Relaxed surfaces of LiEuCu2As2 (P-3m1)

Miller indices refer to the conventional cell with roughly a = 4.2 Å, c = 7.0 Å. A slab's termination, or an adsorbate's site, needn't be the most stable one. Unless it was free, the lattice is the bulk crystal's, which may come from another functional.

A (0001) slab with CO added as an adsorbate (16 As, 1 C, 16 Cu, 8 Eu, 8 Li and 1 O atoms), relaxed in RPBE with the first 26 atoms held:
50
Lattice="-8.4373 0 0 -4.2187 -7.3173 0 0 0 29.5403" pbc="T T F"
Li -8.437 -0.049 6.655
Li -4.219 -0.049 6.655
Cu -8.437 -4.847 7.748
Cu -4.219 -4.847 7.748
As -10.547 -6.107 7.868
As -6.328 -6.107 7.868
Cu -6.328 -1.228 7.9
Cu -2.109 -1.228 7.9
As -8.437 -2.418 7.983
As -4.219 -2.418 7.983
Eu -10.547 -3.668 9.936
Eu -6.328 -3.668 9.936
Eu -8.437 -7.304 10.01
Eu -4.219 -7.304 10.01
As -8.437 -4.868 11.912
As -4.219 -4.868 11.912
As -6.328 -1.22 11.916
As -2.109 -1.22 11.916
Cu -10.547 -6.096 12.46
Cu -6.328 -6.096 12.46
Cu -8.437 -2.433 12.455
Cu -4.219 -2.433 12.455
Li -6.328 -3.654 13.506
Li -2.109 -3.654 13.506
Li -8.437 -0.002 13.534
Li -4.219 -0.002 13.534
Cu -8.438 -4.877 14.576
Cu -4.218 -4.877 14.577
Cu -6.328 -1.223 14.58
Cu -2.11 -1.223 14.579
As -10.547 -6.105 15.136
As -6.328 -6.106 15.135
As -8.439 -2.435 15.13
As -4.217 -2.435 15.13
Eu -10.547 -3.668 17.038
Eu -6.328 -3.665 17.02
Eu -8.438 -7.306 17.093
Eu -4.218 -7.306 17.094
Cu -8.439 -2.425 19.137
Cu -4.218 -2.427 19.14
As -6.328 -1.237 19.061
As -2.11 -1.237 19.056
As -8.437 -4.864 19.162
As -4.221 -4.866 19.17
Cu -10.546 -6.123 19.29
Cu -6.329 -6.125 19.29
Li -6.333 -3.606 20.378
Li -2.1 -3.588 20.484
C -2.501 -4.226 22.538
O -2.796 -4.688 23.54

A (0001) slab with CO added as an adsorbate (16 As, 1 C, 16 Cu, 8 Eu, 8 Li and 1 O atoms), relaxed in RPBE with the first 26 atoms held:
50
Lattice="-8.4373 0 0 -4.2187 -7.3173 0 0 0 29.5403" pbc="T T F"
Li -8.437 -0.049 6.655
Li -4.219 -0.049 6.655
Cu -8.437 -4.847 7.748
Cu -4.219 -4.847 7.748
As -10.547 -6.107 7.868
As -6.328 -6.107 7.868
Cu -6.328 -1.228 7.9
Cu -2.109 -1.228 7.9
As -8.437 -2.418 7.983
As -4.219 -2.418 7.983
Eu -10.547 -3.668 9.936
Eu -6.328 -3.668 9.936
Eu -8.437 -7.304 10.01
Eu -4.219 -7.304 10.01
As -8.437 -4.868 11.912
As -4.219 -4.868 11.912
As -6.328 -1.22 11.916
As -2.109 -1.22 11.916
Cu -10.547 -6.096 12.46
Cu -6.328 -6.096 12.46
Cu -8.437 -2.433 12.455
Cu -4.219 -2.433 12.455
Li -6.328 -3.654 13.506
Li -2.109 -3.654 13.506
Li -8.437 -0.002 13.534
Li -4.219 -0.002 13.534
Cu -8.438 -4.876 14.576
Cu -4.218 -4.876 14.576
Cu -6.328 -1.223 14.58
Cu -2.109 -1.223 14.581
As -10.547 -6.104 15.135
As -6.328 -6.106 15.135
As -8.439 -2.434 15.131
As -4.217 -2.434 15.131
Eu -10.546 -3.669 17.04
Eu -6.328 -3.666 17.02
Eu -8.44 -7.303 17.094
Eu -4.216 -7.303 17.094
Cu -8.436 -2.427 19.134
Cu -4.219 -2.427 19.134
As -6.328 -1.238 19.063
As -2.109 -1.235 19.057
As -8.437 -4.864 19.166
As -4.218 -4.864 19.166
Cu -10.546 -6.122 19.296
Cu -6.328 -6.122 19.286
Li -6.327 -3.609 20.384
Li -2.109 -3.608 20.496
C -2.098 -2.553 22.407
O -2.09 -1.838 23.297

A (0001) slab (16 As, 16 Cu, 8 Eu and 8 Li atoms), relaxed in RPBE with the first 26 atoms held:
48
Lattice="-8.4373 0 0 -4.2187 -7.3173 0 0 0 29.5403" pbc="T T F"
Li -8.437 -0.049 6.655
Li -4.219 -0.049 6.655
Cu -8.437 -4.847 7.748
Cu -4.219 -4.847 7.748
As -10.547 -6.107 7.868
As -6.328 -6.107 7.868
Cu -6.328 -1.228 7.9
Cu -2.109 -1.228 7.9
As -8.437 -2.418 7.983
As -4.219 -2.418 7.983
Eu -10.547 -3.668 9.936
Eu -6.328 -3.668 9.936
Eu -8.437 -7.304 10.01
Eu -4.219 -7.304 10.01
As -8.437 -4.868 11.912
As -4.219 -4.868 11.912
As -6.328 -1.22 11.916
As -2.109 -1.22 11.916
Cu -10.547 -6.096 12.46
Cu -6.328 -6.096 12.46
Cu -8.437 -2.433 12.455
Cu -4.219 -2.433 12.455
Li -6.328 -3.654 13.506
Li -2.109 -3.654 13.506
Li -8.437 -0.002 13.534
Li -4.219 -0.002 13.534
Cu -8.438 -4.878 14.584
Cu -4.219 -4.878 14.584
Cu -6.328 -1.224 14.588
Cu -2.109 -1.224 14.588
As -10.547 -6.108 15.14
As -6.328 -6.107 15.14
As -8.437 -2.436 15.134
As -4.219 -2.436 15.134
Eu -10.547 -3.668 17.032
Eu -6.328 -3.669 17.031
Eu -8.436 -7.306 17.104
Eu -4.221 -7.305 17.105
Cu -8.437 -2.428 19.145
Cu -4.22 -2.428 19.145
As -6.328 -1.239 19.066
As -2.11 -1.242 19.07
As -8.437 -4.866 19.184
As -4.22 -4.866 19.185
Cu -10.547 -6.126 19.304
Cu -6.327 -6.13 19.309
Li -6.328 -3.604 20.4
Li -2.11 -3.611 20.406

A (0001) slab with O added as an adsorbate (16 As, 16 Cu, 8 Eu, 8 Li and 1 O atoms), relaxed in RPBE with the first 26 atoms held:
49
Lattice="-8.4373 0 0 -4.2187 -7.3173 0 0 0 29.5403" pbc="T T F"
Li -8.437 -0.049 6.655
Li -4.219 -0.049 6.655
Cu -8.437 -4.847 7.748
Cu -4.219 -4.847 7.748
As -10.547 -6.107 7.868
As -6.328 -6.107 7.868
Cu -6.328 -1.228 7.9
Cu -2.109 -1.228 7.9
As -8.437 -2.418 7.983
As -4.219 -2.418 7.983
Eu -10.547 -3.668 9.936
Eu -6.328 -3.668 9.936
Eu -8.437 -7.304 10.01
Eu -4.219 -7.304 10.01
As -8.437 -4.868 11.912
As -4.219 -4.868 11.912
As -6.328 -1.22 11.916
As -2.109 -1.22 11.916
Cu -10.547 -6.096 12.46
Cu -6.328 -6.096 12.46
Cu -8.437 -2.433 12.455
Cu -4.219 -2.433 12.455
Li -6.328 -3.654 13.506
Li -2.109 -3.654 13.506
Li -8.437 -0.002 13.534
Li -4.219 -0.002 13.534
Cu -2.11 -1.219 14.492
Cu -8.449 -4.883 14.614
Cu -4.208 -4.884 14.614
Cu -6.329 -1.208 14.613
As -6.329 -6.087 15.128
As -8.425 -2.443 15.114
As -4.233 -2.443 15.114
As -10.548 -6.105 15.164
Eu -6.329 -3.653 17.078
Eu -2.111 -3.566 17.072
Eu -4.136 -0.055 17.146
Eu -0.086 -0.055 17.146
O -2.111 -1.243 17.636
As -8.445 -4.86 19.246
As -4.213 -4.86 19.246
As -6.329 -1.241 19.166
Cu -10.547 -6.142 19.327
Cu -6.329 -6.044 19.515
Cu -8.418 -2.429 19.461
Cu -4.24 -2.43 19.461
As -2.111 -1.179 19.572
Li -10.548 -3.78 20.486
Li -6.329 -3.611 20.519

A (0001) slab with OH added as an adsorbate (16 As, 16 Cu, 8 Eu, 1 H, 8 Li and 1 O atoms), relaxed in RPBE with the first 26 atoms held:
50
Lattice="-8.4373 0 0 -4.2187 -7.3173 0 0 0 29.5403" pbc="T T F"
Li -8.437 -0.049 6.655
Li -4.219 -0.049 6.655
Cu -8.437 -4.847 7.748
Cu -4.219 -4.847 7.748
As -10.547 -6.107 7.868
As -6.328 -6.107 7.868
Cu -6.328 -1.228 7.9
Cu -2.109 -1.228 7.9
As -8.437 -2.418 7.983
As -4.219 -2.418 7.983
Eu -10.547 -3.668 9.936
Eu -6.328 -3.668 9.936
Eu -8.437 -7.304 10.01
Eu -4.219 -7.304 10.01
As -8.437 -4.868 11.912
As -4.219 -4.868 11.912
As -6.328 -1.22 11.916
As -2.109 -1.22 11.916
Cu -10.547 -6.096 12.46
Cu -6.328 -6.096 12.46
Cu -8.437 -2.433 12.455
Cu -4.219 -2.433 12.455
Li -6.328 -3.654 13.506
Li -2.109 -3.654 13.506
Li -8.437 -0.002 13.534
Li -4.219 -0.002 13.534
Cu -8.437 -4.877 14.575
Cu -4.219 -4.88 14.587
Cu -6.331 -1.222 14.585
Cu -2.106 -1.222 14.585
As -10.548 -6.099 15.122
As -6.327 -6.099 15.122
As -8.437 -2.44 15.119
As -4.219 -2.442 15.111
Eu -6.326 -3.649 17.091
Eu -2.111 -3.649 17.091
Eu -4.219 -0.016 17.064
Eu 0 -0.001 17.119
As -8.437 -4.893 18.942
As -6.297 -1.212 19.005
As -2.14 -1.212 19.005
As -4.219 -4.865 19.182
Cu -10.541 -6.1 19.255
Cu -6.333 -6.1 19.255
Cu -4.219 -2.44 19.26
Cu -8.437 -2.35 19.269
Li -10.035 -3.574 20.855
Li -6.84 -3.574 20.855
O -8.437 -2.926 21.558
H -8.437 -2.092 22.05

A (01-12) slab (12 As, 12 Cu, 6 Eu and 6 Li atoms), relaxed in r2SCAN:
36
Lattice="4.1388 0 0 0 9.9851 0 0 0 28.9872" pbc="T T F"
As 2.069 9.774 7.757
Li 2.069 2.494 8.157
Eu 0 7.606 8.171
Cu 0 0.72 8.398
As 2.069 5.434 8.565
Cu 0 4.315 8.795
As 0 2.366 10.143
Cu 2.069 3.717 10.555
Cu 2.069 6.787 10.645
Eu 2.069 0.144 10.769
Li 0 5.313 10.982
As 0 7.963 11.257
As 2.069 4.932 12.724
Eu 0 2.755 13.218
Li 2.069 7.686 13.178
Cu 0 6.119 13.301
Cu 0 9.295 13.337
As 2.069 0.557 13.745
As 0 7.526 15.242
Cu 2.069 8.772 15.65
Cu 2.069 1.964 15.686
Li 0 0.397 15.808
Eu 2.069 5.328 15.769
As 0 3.15 16.263
As 2.069 0.12 17.729
Li 2.069 2.769 18.005
Eu 0 7.939 18.218
Cu 0 1.296 18.341
Cu 0 4.366 18.432
As 2.069 5.717 18.844
Cu 2.069 3.768 20.192
As 0 2.648 20.422
Cu 2.069 7.363 20.588
Eu 2.069 0.477 20.816
Li 0 5.589 20.829
As 0 8.294 21.23

A (01-11) slab (16 As, 16 Cu, 8 Eu and 8 Li atoms), relaxed in r2SCAN:
48
Lattice="8.0785 0 0 2.1233 8.009 0 0 0 28.2021" pbc="T T F"
Li 7.998 0.023 7.818
Cu 7.221 2.382 8.729
Cu 8.279 6.37 8.725
As 5.616 0.657 8.877
As 6.624 4.671 9.034
As 1.351 1.699 9.327
Eu 4.04 3.209 9.26
As 2.457 5.872 9.333
Eu 5.149 7.22 9.339
Cu 8.975 4.052 9.42
Cu 7.771 0.087 10.367
Li 7.121 2.591 11.122
Li 8.1 6.234 11.117
Cu 5.16 0.778 11.354
Cu 5.989 4.842 11.406
As 4.608 3.042 12.24
As 5.696 7.087 12.27
Eu 1.916 1.649 12.435
Eu 2.966 5.639 12.454
As 7.295 0.221 12.75
As 8.366 4.215 12.777
Cu 6.894 2.474 13.636
Cu 7.963 6.462 13.622
Li 4.89 0.85 14.087
Li 5.97 4.857 14.115
Cu 3.965 3.233 14.565
Cu 5.021 7.254 14.579
As 2.494 1.492 15.425
As 3.564 5.486 15.451
Eu 7.894 0.068 15.747
Eu 8.943 4.057 15.766
As 7.287 6.629 15.931
As 6.252 2.665 15.961
Cu 4.871 0.865 16.795
Cu 5.7 4.929 16.847
Li 3.74 3.117 17.079
Li 4.883 7.481 17.084
Cu 3.088 5.62 17.834
Cu 1.886 1.655 18.778
Eu 6.82 2.498 18.941
As 1.431 4.008 18.874
Eu 7.834 6.496 18.862
As 2.447 7.844 18.867
As 4.236 1.036 19.167
As 5.244 5.05 19.324
Cu 3.639 3.325 19.472
Cu 4.704 7.347 19.476
Li 2.862 5.684 20.383

A (01-11) slab (16 As, 16 Cu, 8 Eu and 8 Li atoms), relaxed in r2SCAN with the first 20 atoms held:
48
Lattice="8.0785 0 0 2.1233 8.009 0 0 0 27.6267" pbc="T T F"
Cu 3.993 3.234 11.491
Cu 5.054 7.238 11.491
As 2.483 1.491 12.313
As 3.545 5.495 12.313
Eu 7.878 0.063 12.508
Eu 8.94 4.068 12.508
As 6.257 2.64 12.704
As 7.318 6.644 12.704
Cu 4.747 0.897 13.526
Cu 5.809 4.902 13.526
Li 3.841 3.279 14.101
Li 4.902 7.284 14.101
Cu 1.872 1.657 14.676
Cu 2.934 5.661 14.676
As 1.425 3.919 15.498
As 2.486 7.923 15.498
Eu 6.82 2.491 15.694
Eu 7.881 6.495 15.694
As 4.136 1.063 15.89
As 5.198 5.068 15.89
Li 6.85 2.475 7.862
Li 7.911 6.48 7.862
Cu 5.064 0.805 8.764
Cu 6.125 4.81 8.764
As 4.519 3.092 9.007
As 5.58 7.097 9.007
As 7.31 0.212 9.304
As 8.371 4.217 9.304
Eu 1.946 1.633 9.367
Eu 3.008 5.637 9.367
Cu 6.87 2.473 10.352
Cu 7.931 6.478 10.352
Li 4.912 0.849 11.113
Li 5.974 4.853 11.113
Cu 3.747 3.309 16.796
Cu 4.809 7.314 16.796
Li 1.711 1.704 17.097
Li 2.773 5.708 17.097
Cu 7.878 0.068 18.061
Cu 8.939 4.073 18.061
As 7.316 2.36 18.698
As 8.378 6.364 18.698
Eu 4.676 0.919 18.901
Eu 5.737 4.923 18.901
As 3.081 3.488 19.155
As 4.143 7.492 19.155
Cu 1.416 1.785 19.427
Cu 2.478 5.79 19.427

A (11-22) slab (12 As, 12 Cu, 6 Eu and 6 Li atoms), relaxed in r2SCAN:
36
Lattice="7.178 0 0 -0.0033 8.0785 0 0 0 25.9641" pbc="T T F"
As 4.79 3.386 7.732
Li 7.146 2.284 8.337
Cu 2.586 2.938 8.518
Eu 3.548 6.018 8.528
As 2.333 0.669 9.228
Cu 4.604 1.521 9.201
As 1.121 4.553 9.448
Cu 5.936 4.114 9.739
Eu -0.003 7.203 10.35
Li 3.66 3.325 10.608
Cu 1.208 2.301 10.747
As 6.018 1.781 11.129
As 4.753 5.621 11.265
Cu 2.319 5.191 11.534
Eu 3.545 0.196 12.04
Li 7.147 4.246 12.108
Cu 4.838 3.195 12.735
As 2.408 2.877 12.89
As 1.181 6.665 13.073
Cu 5.929 6.348 13.229
Eu 0.047 1.267 13.925
Li 3.62 5.295 13.855
Cu 1.269 4.351 14.429
As 6.014 3.921 14.699
As 4.748 7.76 14.834
Cu 2.38 7.241 15.216
Li 7.106 6.217 15.355
Eu 3.591 2.339 15.614
Cu 4.83 5.428 16.224
As 2.467 4.989 16.516
As 1.259 0.794 16.736
Cu 6.163 8.02 16.762
Eu 0.041 3.523 17.436
Cu 1.003 6.604 17.446
Li 3.621 7.258 17.625
As 5.977 6.156 18.231

A (01-13) slab (24 As, 24 Cu, 12 Eu and 12 Li atoms), relaxed in r2SCAN:
72
Lattice="8.2857 0 0 2.0809 12.7983 0 0 0 27.1217" pbc="T T F"
As 2.081 10.003 7.782
Li 2.083 12.659 7.836
As 6.224 9.904 7.874
Cu 4.176 11.011 8.249
Cu 8.272 11.012 8.249
Eu 4.14 7.908 8.61
Eu 8.305 7.909 8.611
As 2.076 5.85 9.422
As 6.222 5.85 9.409
As 2.066 0.237 9.574
As 6.228 0.238 9.572
Li 2.069 2.975 9.585
Li 6.229 2.975 9.58
Cu 4.15 4.801 9.851
Cu 8.29 4.8 9.861
Cu 4.147 1.268 10.106
Cu 8.291 1.245 10.177
Eu 6.226 10.943 10.643
Eu 2.084 10.901 10.68
Cu 2.08 7.576 11.232
Cu 6.223 7.598 11.179
As 4.155 8.845 11.541
As 8.291 8.845 11.542
As 4.15 3.155 11.569
As 8.294 3.159 11.588
Cu 2.081 4.566 11.735
Cu 6.222 4.56 11.73
Li 4.166 6.204 11.798
Li 8.282 6.206 11.802
Eu 2.08 1.105 12.626
Eu 6.216 1.104 12.62
Cu 4.157 10.548 13.253
Cu 8.296 10.548 13.252
Li 6.226 9.032 13.531
As 2.084 11.875 13.541
As 6.226 11.869 13.539
As 2.084 6.208 13.583
As 6.226 6.202 13.581
Li 2.084 9.045 13.591
Cu 4.153 7.529 13.869
Cu 8.299 7.529 13.87
Eu 4.149 4.174 14.495
Eu 8.299 4.175 14.502
Li 4.144 11.873 15.324
Li 8.313 11.871 15.32
Cu 4.148 0.714 15.387
Cu 8.293 0.719 15.392
As 6.221 2.12 15.533
As 2.079 2.124 15.553
As 4.155 9.232 15.58
As 8.305 9.232 15.58
Cu 2.087 10.479 15.943
Cu 6.23 10.502 15.889
Eu 6.226 7.177 16.442
Eu 2.084 7.134 16.478
Cu 6.224 4.034 16.945
Cu 2.082 4.011 17.016
Cu 2.079 0.479 17.271
Cu 6.224 0.479 17.261
Li 4.16 2.304 17.537
Li 8.286 2.304 17.542
As 4.163 5.042 17.548
As 8.287 5.041 17.549
As 2.089 12.228 17.712
As 6.234 12.228 17.7
Eu 4.17 10.169 18.511
Eu 8.29 10.168 18.511
Cu 4.134 7.066 18.872
Cu 8.323 7.065 18.872
As 2.086 8.173 19.247
Li 6.226 5.418 19.286
As 6.229 8.075 19.34
